Relaxed structures: Al3Sc(111) on Ti-ended Ti2SnC(0001) (211 MAX structure)

The metal film is strained to fit the substrate, and the learned potential PET-MAD placed it. DFT then relaxed the substrate's upper half and the film's two nearest planes, with the rest of the film rigid.

The substrate's slab alone (26 C, 26 Sn and 52 Ti atoms), relaxed in r2SCAN+rVV10:
104
Lattice="-3.1561 10.9331 0 -7.8903 -8.1998 0 0 0 32.2629" pbc="T T F"
Sn -7.885 -6.381 5.5
Sn -6.307 -3.647 5.5
Sn -7.885 -0.914 5.5
Sn -4.729 -0.914 5.5
Sn -1.573 -0.914 5.5
Sn -9.463 1.819 5.5
Sn -6.307 1.819 5.5
Sn -3.151 1.819 5.5
Sn -7.885 4.552 5.5
Sn -4.729 4.552 5.5
Sn -1.573 4.552 5.5
Sn -6.307 7.286 5.5
Sn -3.151 7.286 5.5
Ti -7.89 -4.556 7.999
Ti -4.734 -4.555 7.999
Ti -9.468 -1.822 7.999
Ti -6.312 -1.822 7.999
Ti -3.156 -1.822 7.999
Ti -7.89 0.911 7.999
Ti -4.734 0.911 7.999
Ti -1.578 0.911 7.999
Ti -9.468 3.644 7.999
Ti -6.312 3.644 7.999
Ti -3.156 3.644 7.999
Ti -4.734 6.378 7.999
Ti -3.156 9.111 7.999
C -6.313 -5.467 9.098
C -7.891 -2.733 9.098
C -4.734 -2.733 9.098
C -9.469 0 9.098
C -6.313 0 9.098
C -3.156 0 9.098
C 0 0 9.098
C -7.891 2.733 9.098
C -4.734 2.733 9.098
C -1.578 2.733 9.098
C -6.312 5.467 9.098
C -3.156 5.467 9.098
C -4.734 8.2 9.098
Ti -7.89 -6.378 10.214
Ti -6.312 -3.644 10.214
Ti -7.89 -0.911 10.214
Ti -4.734 -0.911 10.214
Ti -1.578 -0.911 10.214
Ti -9.468 1.822 10.214
Ti -6.312 1.822 10.214
Ti -3.156 1.822 10.214
Ti -7.89 4.555 10.214
Ti -4.734 4.556 10.214
Ti -1.578 4.556 10.214
Ti -6.312 7.289 10.214
Ti -3.156 7.289 10.214
Sn -7.89 -4.556 12.525
Sn -4.734 -4.555 12.525
Sn -9.468 -1.822 12.525
Sn -6.312 -1.822 12.525
Sn -3.156 -1.822 12.525
Sn -7.89 0.911 12.525
Sn -4.734 0.911 12.525
Sn -1.578 0.911 12.525
Sn -9.468 3.644 12.525
Sn -6.312 3.644 12.525
Sn -3.156 3.644 12.525
Sn -4.734 6.378 12.525
Sn -3.156 9.111 12.525
Ti -7.89 -6.378 14.841
Ti -6.312 -3.645 14.841
Ti -7.89 -0.912 14.841
Ti -4.734 -0.911 14.841
Ti -1.578 -0.911 14.841
Ti -9.468 1.822 14.841
Ti -6.312 1.822 14.841
Ti -3.156 1.822 14.841
Ti -7.89 4.555 14.841
Ti -4.734 4.555 14.841
Ti -1.578 4.555 14.841
Ti -6.312 7.288 14.841
Ti -3.156 7.288 14.841
C -6.312 -5.467 15.992
C -7.89 -2.733 15.992
C -4.734 -2.733 15.992
C -9.468 0 15.992
C -6.312 0 15.992
C -3.156 0 15.992
C 0 0 15.992
C -7.89 2.733 15.992
C -4.734 2.733 15.992
C -1.578 2.733 15.992
C -6.312 5.466 15.992
C -3.156 5.466 15.992
C -4.734 8.2 15.992
Ti -7.89 -4.556 17.037
Ti -4.734 -4.556 17.037
Ti -9.468 -1.822 17.037
Ti -6.312 -1.822 17.037
Ti -3.156 -1.822 17.037
Ti -7.89 0.911 17.037
Ti -4.734 0.911 17.037
Ti -1.578 0.911 17.037
Ti -9.468 3.644 17.037
Ti -6.312 3.644 17.037
Ti -3.156 3.644 17.037
Ti -4.734 6.378 17.037
Ti -3.156 9.111 17.037

The strained film alone (48 Al and 16 Sc atoms), relaxed in r2SCAN+rVV10:
64
Lattice="-3.1561 10.9331 0 -7.8903 -8.1998 0 0 0 32.2629" pbc="T T F"
Al -6.492 -6.428 19.148
Al -4.499 -4.356 19.147
Al -7.289 -3.666 19.148
Al -2.546 -2.328 19.148
Al -8.07 -0.961 19.148
Al -0.554 -0.256 19.147
Al -3.344 0.434 19.148
Al -6.077 1.11 19.147
Al -8.867 1.801 19.148
Al -4.124 3.139 19.148
Al -2.132 5.21 19.147
Al -4.922 5.901 19.148
Sc -5.304 -1.628 19.318
Sc -1.359 2.472 19.318
Sc -6.882 3.839 19.318
Sc -2.937 7.939 19.318
Al -8.042 -6.889 21.614
Al -8.846 -4.102 21.614
Al -4.097 -2.789 21.614
Al -6.913 -2.092 21.614
Al -9.62 -1.423 21.614
Al -4.901 -0.002 21.614
Al -10.425 1.364 21.614
Al -2.967 2.008 21.614
Al -5.675 2.677 21.614
Al -8.491 3.374 21.614
Al -6.479 5.464 21.614
Al -4.545 7.474 21.614
Sc -6.093 -4.817 21.671
Sc -2.147 -0.717 21.671
Sc -7.671 0.65 21.671
Sc -3.726 4.75 21.671
Al -7.671 -5.271 24.029
Al -5.698 -3.221 24.029
Sc -8.46 -2.538 24.029
Al -3.725 -1.172 24.029
Al -6.487 -0.488 24.029
Al -9.249 0.195 24.029
Al -1.753 0.878 24.029
Sc -4.514 1.562 24.029
Al -7.276 2.245 24.029
Sc -10.038 2.928 24.029
Al -2.542 3.612 24.029
Al -5.303 4.295 24.029
Al -8.065 4.978 24.029
Al -3.331 6.345 24.029
Sc -6.092 7.028 24.029
Al -4.12 9.078 24.029
Al -6.487 -6.41 26.384
Al -4.514 -4.36 26.384
Al -7.276 -3.677 26.384
Al -2.542 -2.31 26.384
Sc -5.303 -1.627 26.384
Al -8.065 -0.944 26.384
Al -0.569 -0.26 26.384
Al -3.331 0.423 26.384
Al -6.092 1.106 26.384
Al -8.854 1.79 26.384
Sc -1.358 2.473 26.384
Al -4.12 3.156 26.384
Sc -6.882 3.839 26.384
Al -2.147 5.206 26.384
Al -4.909 5.889 26.384
Sc -2.936 7.939 26.384
